Relaxed structures: P4/mbm Nb3Si2(110) on P-3m1 MgCl2(0001)

2 cells of Nb3Si2(110) on 6 of MgCl2(0001), with [001] along [11-20]; the film is strained by +3.4% and −1.2% in the plane and −0.5% along its normal. The learned potential PET-MAD placed the film on the substrate, for up to three pairs of terminations. DFT then relaxed up to 6 Å on each side of the interface, with the rest of the substrate held and the rest of the film rigid, and the same atoms of each slab alone.

The interface (48 Cl, 24 Mg, 36 Nb and 24 Si atoms), relaxed in r2SCAN+rVV10:
132
Lattice="3.6148 0 0 0 18.7829 0 0 0 50.4" pbc="T T F"
Cl 1.804 1.04 7.277
Cl 3.611 4.17 7.277
Cl 1.804 7.301 7.277
Cl 3.611 10.431 7.277
Cl 1.804 13.562 7.277
Cl 3.611 16.692 7.277
Mg 1.801 3.126 8.656
Mg 3.608 6.256 8.656
Mg 1.801 9.387 8.656
Mg 3.608 12.517 8.656
Mg 1.801 15.648 8.656
Mg 3.608 18.778 8.656
Cl 3.61 2.082 10.02
Cl 1.803 5.213 10.02
Cl 3.61 8.343 10.02
Cl 1.803 11.474 10.02
Cl 3.61 14.604 10.02
Cl 1.803 17.735 10.02
Cl 1.807 1.044 13.114
Cl 0 4.174 13.114
Cl 1.807 7.304 13.114
Cl 0 10.435 13.114
Cl 1.807 13.565 13.114
Cl 0 16.696 13.114
Mg 0 0 14.48
Mg 1.807 3.131 14.48
Mg 0 6.261 14.48
Mg 1.807 9.391 14.48
Mg 0 12.522 14.48
Mg 1.807 15.652 14.48
Cl 0 2.087 15.846
Cl 1.807 5.218 15.846
Cl 0 8.348 15.846
Cl 1.807 11.478 15.846
Cl 0 14.609 15.846
Cl 1.807 17.739 15.846
Cl 1.807 1.044 18.958
Cl 0 4.174 18.958
Cl 1.807 7.304 18.958
Cl 0 10.435 18.958
Cl 1.807 13.565 18.958
Cl 0 16.696 18.958
Mg 0 0 20.324
Mg 1.807 3.131 20.324
Mg 0 6.261 20.324
Mg 1.807 9.391 20.324
Mg 0 12.522 20.324
Mg 1.807 15.652 20.324
Cl 0 2.087 21.69
Cl 1.807 5.218 21.69
Cl 0 8.348 21.69
Cl 1.807 11.478 21.69
Cl 0 14.609 21.69
Cl 1.807 17.739 21.69
Cl 1.788 1.018 24.622
Cl 3.593 4.196 24.63
Cl 0.003 10.409 24.621
Cl 1.813 13.587 24.63
Cl 1.812 7.303 24.653
Cl 3.593 16.691 24.652
Mg 1.798 3.125 25.976
Mg 3.599 6.262 26.018
Mg 1.824 9.389 26.005
Mg 3.607 12.517 25.976
Mg 1.806 15.652 26.018
Mg 3.581 18.779 26.004
Cl 0.008 2.088 27.303
Cl 1.782 11.481 27.303
Cl 1.759 5.218 27.387
Cl 0.044 8.332 27.396
Cl 0.031 14.609 27.391
Cl 1.746 17.722 27.394
Si 2.696 0.908 30.469
Si 2.696 3.231 30.47
Si 2.674 10.299 30.47
Si 2.674 12.623 30.471
Nb 0.888 5.051 30.841
Nb 0.867 8.479 30.838
Nb 0.867 14.443 30.84
Nb 0.888 17.87 30.84
Si 2.685 6.765 31.584
Si 2.685 16.156 31.584
Nb 0.88 2.069 32.181
Nb 0.875 11.461 32.18
Nb 2.685 4.433 32.884
Nb 2.685 9.097 32.883
Nb 2.685 13.824 32.884
Nb 2.685 18.489 32.883
Nb 0.877 6.765 33.649
Nb 0.877 16.156 33.65
Si 2.686 2.07 34.036
Si 2.683 11.461 34.036
Nb 0.877 0.459 35.253
Nb 0.877 3.679 35.255
Si 2.685 5.584 35.255
Si 2.684 7.947 35.254
Nb 0.877 9.851 35.253
Nb 0.877 13.071 35.255
Si 2.685 14.975 35.255
Si 2.684 17.339 35.254
Si 2.685 2.069 36.458
Si 2.685 11.46 36.458
Nb 0.878 6.766 36.881
Nb 0.878 16.157 36.881
Nb 2.686 4.417 37.617
Nb 2.684 9.113 37.619
Nb 2.686 13.808 37.617
Nb 2.684 18.504 37.619
Nb 0.878 2.07 38.338
Nb 0.878 11.461 38.338
Si 2.686 6.765 38.756
Si 2.686 16.156 38.756
Nb 0.879 5.162 39.929
Nb 0.881 8.37 39.931
Nb 0.879 14.554 39.929
Nb 0.881 17.762 39.931
Si 2.687 0.857 39.993
Si 2.685 3.283 39.992
Si 2.687 10.248 39.993
Si 2.685 12.675 39.992
Si 2.687 6.763 41.111
Si 2.687 16.155 41.111
Nb 0.878 2.072 41.509
Nb 0.878 11.464 41.509
Nb 2.686 4.462 42.366
Nb 2.687 9.065 42.363
Nb 2.686 13.854 42.366
Nb 2.687 18.456 42.363
Nb 0.882 6.763 42.834
Nb 0.882 16.155 42.834
Si 2.678 2.068 43.406
Si 2.678 11.46 43.406

The strained slab of P4/mbm Nb3Si2(110) alone (36 Nb and 24 Si atoms), relaxed in r2SCAN+rVV10:
60
Lattice="3.6148 0 0 0 18.7829 0 0 0 26.88" pbc="T T F"
Si 2.684 0.901 6.942
Si 2.684 3.228 6.943
Si 2.684 10.292 6.942
Si 2.684 12.619 6.943
Nb 0.877 5.046 7.372
Nb 0.877 8.474 7.372
Nb 0.877 14.437 7.372
Nb 0.877 17.866 7.372
Si 2.684 6.76 8.12
Si 2.684 16.151 8.12
Nb 0.877 2.064 8.686
Nb 0.877 11.456 8.686
Nb 2.684 4.422 9.394
Nb 2.684 9.099 9.394
Nb 2.684 13.813 9.394
Nb 2.684 18.49 9.394
Nb 0.877 6.76 10.177
Nb 0.877 16.151 10.177
Si 2.684 2.065 10.548
Si 2.684 11.456 10.548
Nb 0.877 0.454 11.768
Nb 0.877 3.674 11.77
Si 2.685 5.579 11.769
Si 2.684 7.942 11.769
Nb 0.877 9.845 11.768
Nb 0.877 13.066 11.77
Si 2.685 14.97 11.769
Si 2.684 17.334 11.769
Si 2.684 2.063 12.972
Si 2.684 11.455 12.972
Nb 0.877 6.76 13.396
Nb 0.877 16.152 13.396
Nb 2.686 4.412 14.132
Nb 2.683 9.107 14.134
Nb 2.686 13.803 14.132
Nb 2.683 18.499 14.134
Nb 0.877 2.064 14.852
Nb 0.877 11.456 14.852
Si 2.686 6.76 15.27
Si 2.686 16.151 15.27
Nb 0.879 5.157 16.444
Nb 0.881 8.365 16.445
Nb 0.879 14.549 16.444
Nb 0.881 17.757 16.445
Si 2.687 0.851 16.508
Si 2.684 3.278 16.507
Si 2.687 10.243 16.508
Si 2.684 12.67 16.507
Si 2.686 6.758 17.625
Si 2.686 16.15 17.625
Nb 0.878 2.067 18.024
Nb 0.878 11.459 18.024
Nb 2.686 4.457 18.881
Nb 2.686 9.059 18.878
Nb 2.686 13.849 18.881
Nb 2.686 18.451 18.878
Nb 0.881 6.758 19.349
Nb 0.881 16.149 19.349
Si 2.678 2.063 19.921
Si 2.678 11.454 19.921

The interface (48 Cl, 24 Mg, 36 Nb and 24 Si atoms), relaxed in r2SCAN+rVV10:
132
Lattice="3.6148 0 0 0 18.7829 0 0 0 50.4" pbc="T T F"
Cl 1.804 1.04 6.781
Cl 3.611 4.17 6.781
Cl 1.804 7.301 6.781
Cl 3.611 10.431 6.781
Cl 1.804 13.562 6.781
Cl 3.611 16.692 6.781
Mg 1.801 3.126 8.159
Mg 3.608 6.256 8.159
Mg 1.801 9.387 8.159
Mg 3.608 12.517 8.159
Mg 1.801 15.648 8.159
Mg 3.608 18.778 8.159
Cl 3.61 2.082 9.524
Cl 1.803 5.213 9.524
Cl 3.61 8.343 9.524
Cl 1.803 11.474 9.524
Cl 3.61 14.604 9.524
Cl 1.803 17.735 9.524
Cl 1.807 1.044 12.617
Cl 0 4.174 12.617
Cl 1.807 7.304 12.617
Cl 0 10.435 12.617
Cl 1.807 13.565 12.617
Cl 0 16.696 12.617
Mg 0 0 13.983
Mg 1.807 3.131 13.983
Mg 0 6.261 13.983
Mg 1.807 9.391 13.983
Mg 0 12.522 13.983
Mg 1.807 15.652 13.983
Cl 0 2.087 15.349
Cl 1.807 5.218 15.349
Cl 0 8.348 15.349
Cl 1.807 11.478 15.349
Cl 0 14.609 15.349
Cl 1.807 17.739 15.349
Cl 1.807 1.044 18.462
Cl 0 4.174 18.462
Cl 1.807 7.304 18.462
Cl 0 10.435 18.462
Cl 1.807 13.565 18.462
Cl 0 16.696 18.462
Mg 0 0 19.828
Mg 1.807 3.131 19.828
Mg 0 6.261 19.828
Mg 1.807 9.391 19.828
Mg 0 12.522 19.828
Mg 1.807 15.652 19.828
Cl 0 2.087 21.194
Cl 1.807 5.218 21.194
Cl 0 8.348 21.194
Cl 1.807 11.478 21.194
Cl 0 14.609 21.194
Cl 1.807 17.739 21.194
Cl 3.527 4.119 24.209
Cl 1.819 7.324 24.188
Cl 1.843 13.508 24.211
Cl 3.552 16.716 24.183
Cl 1.664 1.021 24.296
Cl 0.091 10.411 24.305
Mg 3.606 6.258 25.531
Mg 1.764 15.651 25.527
Mg 1.677 3.127 25.601
Mg 0.077 12.519 25.605
Mg 1.878 9.333 25.671
Mg 3.491 18.728 25.663
Cl 1.782 5.234 26.872
Cl 3.587 14.627 26.869
Cl 3.393 2.058 27.035
Cl 0.05 8.284 27.005
Cl 1.974 11.45 27.041
Cl 1.705 17.678 26.996
Si 0.903 4.149 29.869
Si 0.811 13.541 29.868
Nb 2.737 2.266 29.983
Nb 2.592 11.658 29.979
Si 0.896 0.449 30.714
Si 0.819 9.841 30.713
Nb 2.683 5.189 31.466
Nb 2.646 14.58 31.466
Nb 0.861 7.509 31.932
Nb 0.852 16.9 31.933
Nb 0.878 2.784 32.116
Nb 0.835 12.176 32.115
Nb 2.681 0.34 32.748
Nb 2.647 9.732 32.747
Si 0.87 5.16 33.224
Si 0.844 14.551 33.224
Si 0.864 1.565 34.399
Nb 2.673 3.47 34.423
Nb 2.667 6.699 34.443
Si 0.853 8.567 34.365
Si 0.85 10.956 34.398
Nb 2.655 12.861 34.423
Nb 2.662 16.09 34.443
Si 0.861 17.958 34.366
Si 0.856 5.078 35.6
Si 0.856 14.469 35.6
Nb 2.664 0.383 36.023
Nb 2.664 9.775 36.023
Nb 0.856 2.731 36.761
Nb 0.858 7.426 36.759
Nb 0.856 12.122 36.761
Nb 0.858 16.818 36.759
Nb 2.664 5.079 37.497
Nb 2.664 14.47 37.497
Si 0.857 0.383 37.92
Si 0.857 9.774 37.92
Nb 2.665 1.993 39.074
Si 0.858 3.909 39.108
Si 0.856 6.284 39.149
Nb 2.665 8.152 39.077
Nb 2.665 11.384 39.074
Si 0.858 13.3 39.108
Si 0.856 15.675 39.149
Nb 2.665 17.543 39.077
Si 0.857 0.327 40.277
Si 0.857 9.718 40.277
Nb 2.665 5.113 40.746
Nb 2.665 14.504 40.746
Nb 0.856 2.699 41.398
Nb 0.856 12.091 41.398
Nb 0.856 7.397 41.536
Nb 0.856 16.788 41.536
Nb 2.666 0.348 42.062
Nb 2.666 9.739 42.062
Si 0.858 5.054 42.759
Si 0.858 14.445 42.759
Nb 2.665 3.212 43.504
Nb 2.665 12.604 43.504
Si 0.859 1.337 43.693
Si 0.859 10.729 43.693

The strained slab of P4/mbm Nb3Si2(110) alone (36 Nb and 24 Si atoms), relaxed in r2SCAN+rVV10:
60
Lattice="3.6148 0 0 0 18.7829 0 0 0 26.88" pbc="T T F"
Si 0.855 4.166 6.483
Si 0.855 13.557 6.483
Nb 2.663 2.282 6.7
Nb 2.663 11.673 6.7
Si 0.855 0.467 7.404
Si 0.855 9.858 7.404
Nb 2.662 5.206 8.133
Nb 2.663 14.597 8.133
Nb 0.855 7.528 8.62
Nb 0.855 16.92 8.62
Nb 0.855 2.815 8.785
Nb 0.855 12.207 8.785
Nb 2.663 0.364 9.435
Nb 2.663 9.755 9.435
Si 0.855 5.186 9.897
Si 0.855 14.578 9.897
Si 0.855 8.595 11.049
Si 0.855 17.987 11.049
Si 0.855 1.596 11.075
Nb 2.662 3.502 11.109
Nb 2.663 6.728 11.121
Si 0.855 10.988 11.075
Nb 2.662 12.893 11.108
Nb 2.663 16.119 11.121
Si 0.855 5.109 12.28
Si 0.855 14.5 12.28
Nb 2.663 0.414 12.703
Nb 2.663 9.806 12.703
Nb 0.854 2.762 13.441
Nb 0.857 7.457 13.439
Nb 0.854 12.153 13.441
Nb 0.857 16.849 13.439
Nb 2.663 5.11 14.177
Nb 2.663 14.501 14.177
Si 0.855 0.414 14.601
Si 0.855 9.805 14.601
Nb 2.663 2.024 15.754
Si 0.856 3.94 15.788
Si 0.855 6.315 15.829
Nb 2.663 8.183 15.757
Nb 2.663 11.415 15.754
Si 0.856 13.331 15.788
Si 0.855 15.706 15.829
Nb 2.663 17.575 15.757
Si 0.855 0.358 16.957
Si 0.855 9.749 16.957
Nb 2.663 5.144 17.426
Nb 2.663 14.535 17.426
Nb 0.854 2.73 18.078
Nb 0.854 12.122 18.078
Nb 0.855 7.428 18.216
Nb 0.855 16.82 18.216
Nb 2.664 0.379 18.742
Nb 2.664 9.77 18.742
Si 0.856 5.085 19.439
Si 0.856 14.476 19.439
Nb 2.664 3.243 20.184
Nb 2.664 12.635 20.184
Si 0.858 1.368 20.373
Si 0.858 10.76 20.373

The interface (48 Cl, 24 Mg, 36 Nb and 24 Si atoms), relaxed in r2SCAN+rVV10:
132
Lattice="3.6148 0 0 0 18.7829 0 0 0 50.4" pbc="T T F"
Cl 1.804 1.04 7.32
Cl 3.611 4.17 7.32
Cl 1.804 7.301 7.32
Cl 3.611 10.431 7.32
Cl 1.804 13.562 7.32
Cl 3.611 16.692 7.32
Mg 1.801 3.126 8.698
Mg 3.608 6.256 8.698
Mg 1.801 9.387 8.698
Mg 3.608 12.517 8.698
Mg 1.801 15.648 8.698
Mg 3.608 18.778 8.698
Cl 3.61 2.082 10.063
Cl 1.803 5.213 10.063
Cl 3.61 8.343 10.063
Cl 1.803 11.474 10.063
Cl 3.61 14.604 10.063
Cl 1.803 17.735 10.063
Cl 1.807 1.044 13.156
Cl 0 4.174 13.156
Cl 1.807 7.304 13.156
Cl 0 10.435 13.156
Cl 1.807 13.565 13.156
Cl 0 16.696 13.156
Mg 0 0 14.522
Mg 1.807 3.131 14.522
Mg 0 6.261 14.522
Mg 1.807 9.391 14.522
Mg 0 12.522 14.522
Mg 1.807 15.652 14.522
Cl 0 2.087 15.888
Cl 1.807 5.218 15.888
Cl 0 8.348 15.888
Cl 1.807 11.478 15.888
Cl 0 14.609 15.888
Cl 1.807 17.739 15.888
Cl 1.807 1.044 19.001
Cl 0 4.174 19.001
Cl 1.807 7.304 19.001
Cl 0 10.435 19.001
Cl 1.807 13.565 19.001
Cl 0 16.696 19.001
Mg 0 0 20.367
Mg 1.807 3.131 20.367
Mg 0 6.261 20.367
Mg 1.807 9.391 20.367
Mg 0 12.522 20.367
Mg 1.807 15.652 20.367
Cl 0 2.087 21.733
Cl 1.807 5.218 21.733
Cl 0 8.348 21.733
Cl 1.807 11.478 21.733
Cl 0 14.609 21.733
Cl 1.807 17.739 21.733
Cl 1.77 1.024 24.698
Cl 1.755 7.239 24.741
Cl 3.612 10.419 24.698
Cl 0.012 16.625 24.748
Cl 3.525 4.182 24.772
Cl 1.856 13.578 24.778
Mg 1.742 3.096 26.107
Mg 3.527 6.245 26.141
Mg 1.802 9.364 26.06
Mg 0.024 12.488 26.11
Mg 3.579 18.756 26.061
Mg 1.853 15.636 26.151
Cl 3.576 2.068 27.424
Cl 3.61 8.328 27.418
Cl 1.805 11.461 27.425
Cl 1.77 17.719 27.421
Cl 1.645 5.187 27.58
Cl 0.118 14.578 27.595
Si 2.654 0.448 30.281
Si 2.648 9.834 30.28
Nb 0.792 14.533 30.746
Nb 0.896 5.141 30.753
Nb 2.681 2.83 31.249
Nb 2.679 7.451 31.249
Nb 2.621 12.22 31.246
Nb 2.624 16.844 31.248
Nb 0.846 0.445 32.13
Nb 0.842 9.837 32.129
Si 2.685 5.14 32.465
Si 2.617 14.531 32.46
Si 2.658 1.66 33.65
Si 2.656 8.621 33.649
Si 2.644 11.052 33.649
Si 2.647 18.012 33.649
Nb 0.858 3.523 33.693
Nb 0.857 6.759 33.693
Nb 0.83 12.914 33.69
Nb 0.831 16.149 33.69
Si 2.659 5.14 34.857
Si 2.643 14.531 34.855
Nb 0.844 0.445 35.302
Nb 0.843 9.837 35.302
Nb 2.65 2.792 36.024
Nb 2.652 7.488 36.022
Nb 2.65 12.184 36.024
Nb 2.652 16.879 36.022
Nb 0.843 5.14 36.76
Nb 0.843 14.532 36.76
Si 2.651 0.444 37.183
Si 2.651 9.836 37.183
Nb 0.843 2.054 38.388
Si 2.651 3.959 38.387
Si 2.65 6.322 38.386
Nb 0.843 8.226 38.385
Nb 0.843 11.446 38.388
Si 2.651 13.35 38.387
Si 2.65 15.714 38.386
Nb 0.843 17.617 38.385
Si 2.65 0.445 39.587
Si 2.65 9.836 39.587
Nb 0.843 5.144 39.971
Nb 0.843 14.535 39.971
Nb 2.65 2.796 40.733
Nb 2.648 7.484 40.733
Nb 2.65 12.188 40.733
Nb 2.648 16.875 40.733
Nb 0.842 0.443 41.516
Nb 0.842 9.835 41.516
Si 2.651 5.139 42.013
Si 2.651 14.53 42.013
Nb 0.844 3.458 42.804
Nb 0.843 6.822 42.804
Nb 0.844 12.849 42.804
Nb 0.843 16.213 42.804
Si 2.651 1.632 43.196
Si 2.65 8.65 43.195
Si 2.651 11.023 43.196
Si 2.65 18.042 43.195

The strained slab of P4/mbm Nb3Si2(110) alone (36 Nb and 24 Si atoms), relaxed in r2SCAN+rVV10:
60
Lattice="3.6148 0 0 0 18.7829 0 0 0 26.88" pbc="T T F"
Si 2.649 0.443 6.931
Si 2.649 9.834 6.931
Nb 0.842 5.139 7.524
Nb 0.842 14.53 7.524
Nb 2.649 2.83 7.965
Nb 2.649 7.447 7.965
Nb 2.649 12.221 7.965
Nb 2.649 16.838 7.965
Nb 0.842 0.444 8.829
Nb 0.842 9.836 8.829
Si 2.649 5.138 9.21
Si 2.649 14.53 9.21
Si 2.649 1.658 10.362
Nb 0.842 3.522 10.425
Nb 0.842 6.757 10.424
Si 2.649 8.621 10.361
Si 2.649 11.049 10.362
Nb 0.842 12.913 10.425
Nb 0.842 16.148 10.424
Si 2.649 18.012 10.361
Si 2.649 5.139 11.59
Si 2.649 14.53 11.59
Nb 0.842 0.444 12.024
Nb 0.842 9.835 12.024
Nb 2.648 2.792 12.75
Nb 2.651 7.487 12.748
Nb 2.648 12.183 12.75
Nb 2.651 16.879 12.748
Nb 0.842 5.14 13.486
Nb 0.842 14.531 13.486
Si 2.649 0.444 13.909
Si 2.649 9.835 13.909
Nb 0.841 2.054 15.114
Si 2.649 3.958 15.113
Si 2.648 6.322 15.112
Nb 0.842 8.225 15.111
Nb 0.841 11.445 15.114
Si 2.649 13.35 15.113
Si 2.648 15.713 15.112
Nb 0.842 17.617 15.111
Si 2.648 0.444 16.313
Si 2.648 9.835 16.313
Nb 0.842 5.143 16.697
Nb 0.842 14.535 16.697
Nb 2.648 2.796 17.459
Nb 2.647 7.484 17.459
Nb 2.648 12.187 17.459
Nb 2.647 16.875 17.459
Nb 0.841 0.442 18.241
Nb 0.841 9.834 18.241
Si 2.649 5.138 18.738
Si 2.649 14.53 18.738
Nb 0.842 3.457 19.529
Nb 0.841 6.821 19.53
Nb 0.842 12.849 19.529
Nb 0.841 16.213 19.53
Si 2.65 1.631 19.921
Si 2.648 8.65 19.921
Si 2.65 11.023 19.921
Si 2.648 18.041 19.921
